Relaxed crystal structures

Ni4Cu5 (I4/mmm), relaxed in r2SCAN+rVV10:
{"group": "I4/mmm", "cell": {"a": 7.432, "c": 3.536}, "sites": [["Ni", "8i", 0.3394, 0, 0], ["Cu", "2a", 0, 0, 0], ["Cu", "8h", 0.3326, 0.3326, 0]]}

MoNi2 (Immm), relaxed in PBEsol:
{"group": "Immm", "cell": {"a": 2.587, "b": 3.619, "c": 7.615}, "sites": [["Mo", "2a", 0, 0, 0], ["Ni", "4i", 0, 0, 0.3309]]}

Ho2Th (R-3m), relaxed in r2SCAN+rVV10:
{"group": "R-3m", "cell": {"a": 3.557, "c": 25.145}, "sites": [["Ho", "6c", 0, 0, 0.2235], ["Th", "3a", 0, 0, 0]]}

Ba4Zn (I4/mmm), relaxed in r2SCAN+rVV10:
{"group": "I4/mmm", "cell": {"a": 4.188, "c": 28.975}, "sites": [["Ba", "4e", 0, 0, 0.19], ["Ba", "4e", 0, 0, 0.4349], ["Zn", "2a", 0, 0, 0]]}

Sr3Ga2 (C2/c), relaxed in r2SCAN+rVV10:
{"group": "C2/c", "cell": {"a": 8.827, "b": 8.7, "c": 8.802, "beta": 108.82}, "sites": [["Sr", "4e", 0, 0.1735, 0.25], ["Sr", "8f", 0.2053, 0.4585, 0.967], ["Ga", "8f", 0.0901, 0.2103, 0.6618]]}

Sr3Ga2 (C2/m), relaxed in r2SCAN+rVV10:
{"group": "C2/m", "cell": {"a": 14.789, "b": 4.887, "c": 10.116, "beta": 108.51}, "sites": [["Sr", "4i", 0.1318, 0, 0.9956], ["Sr", "4i", 0.3873, 0, 0.3104], ["Sr", "4i", 0.1334, 0, 0.3793], ["Ga", "4i", 0.5455, 0, 0.1361], ["Ga", "4i", 0.7283, 0, 0.2394]]}

Ni4Cu5 (P-3m1), relaxed in r2SCAN+rVV10:
{"group": "P-3m1", "cell": {"a": 2.484, "c": 18.301}, "sites": [["Cu", "1a", 0, 0, 0], ["Cu", "2d", "1/3", "2/3", 0.1133], ["Cu", "2d", "1/3", "2/3", 0.7735], ["Ni", "2c", 0, 0, 0.338], ["Ni", "2d", "1/3", "2/3", 0.446]]}
